Relaxed point defects in Nb4N5 (I4/m)

Each is one defect in a periodic cell, named by the atoms that it adds and removes. Nearby atoms may have rearranged, and its site needn't be the most stable one. Unless it was free, the lattice is the bulk crystal's, which may come from another functional.

Re in place of one Nb atom (N40Nb31Re), relaxed in r2SCAN:
72
Lattice="-6.8792 6.8792 0 -6.8792 -6.8792 0 6.8792 0 8.5596" pbc="T T T"
N -8.083 -4.12 0.002
Nb -7.566 -1.962 0.003
N -9.673 -1.315 0.003
Nb -4.883 -0.733 0.014
N -0.062 -0.024 0.02
Nb -2.022 0.814 0.011
N -4.069 1.33 0.019
N -8.168 2.807 0.003
N -5.563 4.147 0.009
Nb -7.627 4.922 0.003
Re -6.077 -5.046 0.065
Nb -4.214 -5.387 2.039
N -3.448 -3.456 2.124
Nb -5.405 -2.707 2.105
N -7.513 -2.099 2.143
N -0.64 -2.129 2.149
Nb -9.589 -1.47 2.13
N -4.768 -0.633 2.148
N -2.126 0.642 2.144
N -9.028 0.653 2.123
N -6.242 2.11 2.11
N -3.431 3.446 2.146
N -4.756 6.234 2.13
N -6.253 -4.762 2.154
Nb -2.734 -1.518 2.152
Nb -4.163 1.487 2.223
Nb -8.359 2.712 2.165
Nb -1.492 2.731 2.163
Nb -5.384 4.149 2.169
N -4.096 -5.562 4.233
Nb -6.165 1.939 4.234
N -1.334 -4.073 4.273
N -5.564 -2.794 4.275
Nb -7.602 -1.942 4.281
Nb -0.716 -1.921 4.27
N -2.804 -1.312 4.283
Nb -4.932 -0.729 4.268
Nb 1.954 -0.734 4.297
N -6.889 -0.001 4.279
N 0.011 0.015 4.285
Nb -8.851 0.725 4.301
Nb -1.943 0.718 4.268
N -4.085 1.332 4.326
N -1.313 2.801 4.284
N -5.561 4.067 4.28
N -2.805 5.555 4.277
Nb 0.735 1.97 4.361
N -2.108 -6.236 6.43
Nb -1.448 -4.169 6.369
N -3.405 -3.437 6.427
Nb -5.368 -2.745 6.423
Nb 1.456 -2.69 6.414
N -0.637 -2.101 6.409
Nb -2.705 -1.48 6.443
N -4.752 -0.652 6.426
N 2.125 -0.624 6.427
N -2.137 0.645 6.424
Nb -4.194 1.498 6.437
Nb 2.735 1.499 6.391
N 0.628 2.081 6.427
Nb -1.512 2.729 6.418
N -3.463 3.442 6.422
N -0.631 4.747 6.416
Nb -2.723 5.375 6.397
N -6.236 2.125 6.469
N 1.317 -2.85 8.547
Nb -1.864 0.694 8.544
N -4.022 1.348 8.529
Nb 0.758 1.995 8.51
N 4.107 -1.298 8.558
Nb -4.947 -0.635 8.557
N 0.047 0 8.554

One Nb vacancy (N40Nb31), relaxed in r2SCAN:
71
Lattice="-6.8792 6.8792 0 -6.8792 -6.8792 0 6.8792 0 8.5596" pbc="T T T"
N -8.189 -4.115 0
N -5.499 -2.703 0
Nb -7.587 -2.101 0
N -9.635 -1.332 0
N -2.749 -1.259 0
Nb -12.005 -0.596 0
Nb -4.922 -0.609 0
N -6.86 -0.035 0
Nb -8.77 0.708 0
Nb -1.898 0.789 0
N -10.948 1.239 0
N -4.046 1.377 0
Nb -6.158 1.979 0
N -8.266 2.743 0
N -5.599 4.167 0
Nb -7.725 4.717 0
N -6.966 6.741 0
Nb -5.424 -2.71 2.034
Nb -4.23 -5.381 2.068
N -3.469 -3.441 2.13
N -0.645 -2.149 2.133
Nb -9.611 -1.527 2.097
N -4.759 -0.628 2.139
N -9.009 0.631 2.113
N -2.111 0.65 2.148
N -6.24 2.131 2.102
Nb -1.315 2.687 2.113
N -3.388 3.42 2.133
N -4.758 6.248 2.115
N -6.195 -4.729 2.182
N -7.516 -2.116 2.161
Nb -2.735 -1.5 2.178
Nb -4.146 1.513 2.162
Nb -8.397 2.72 2.203
Nb -5.346 4.163 2.153
N -4.089 -5.55 4.247
Nb -0.73 -1.936 4.231
Nb -8.832 0.72 4.246
Nb -6.156 1.967 4.215
N -1.328 -4.078 4.301
N -5.585 -2.791 4.291
Nb -7.609 -1.936 4.329
N -2.815 -1.311 4.306
Nb -4.923 -0.719 4.288
Nb 1.956 -0.719 4.272
N -6.875 0.006 4.273
N 0.004 0.006 4.287
Nb -1.952 0.72 4.313
N -4.089 1.33 4.313
Nb 0.723 1.967 4.345
N -1.328 2.801 4.259
N -5.585 4.088 4.269
N -2.815 5.568 4.254
N -2.111 -6.229 6.412
Nb -1.315 -4.192 6.447
N -3.388 -3.459 6.426
Nb -5.346 -2.717 6.406
N -0.637 -2.116 6.399
N -4.758 -0.632 6.445
N 2.121 -0.628 6.421
N -2.13 0.631 6.446
Nb 2.733 1.513 6.397
N -6.195 2.151 6.377
Nb -1.518 2.72 6.357
N -3.469 3.438 6.429
N -0.645 4.73 6.426
Nb -2.735 5.379 6.381
Nb 1.455 -2.71 6.526
Nb -2.732 -1.527 6.463
Nb -4.23 1.498 6.492
N 0.639 2.131 6.457
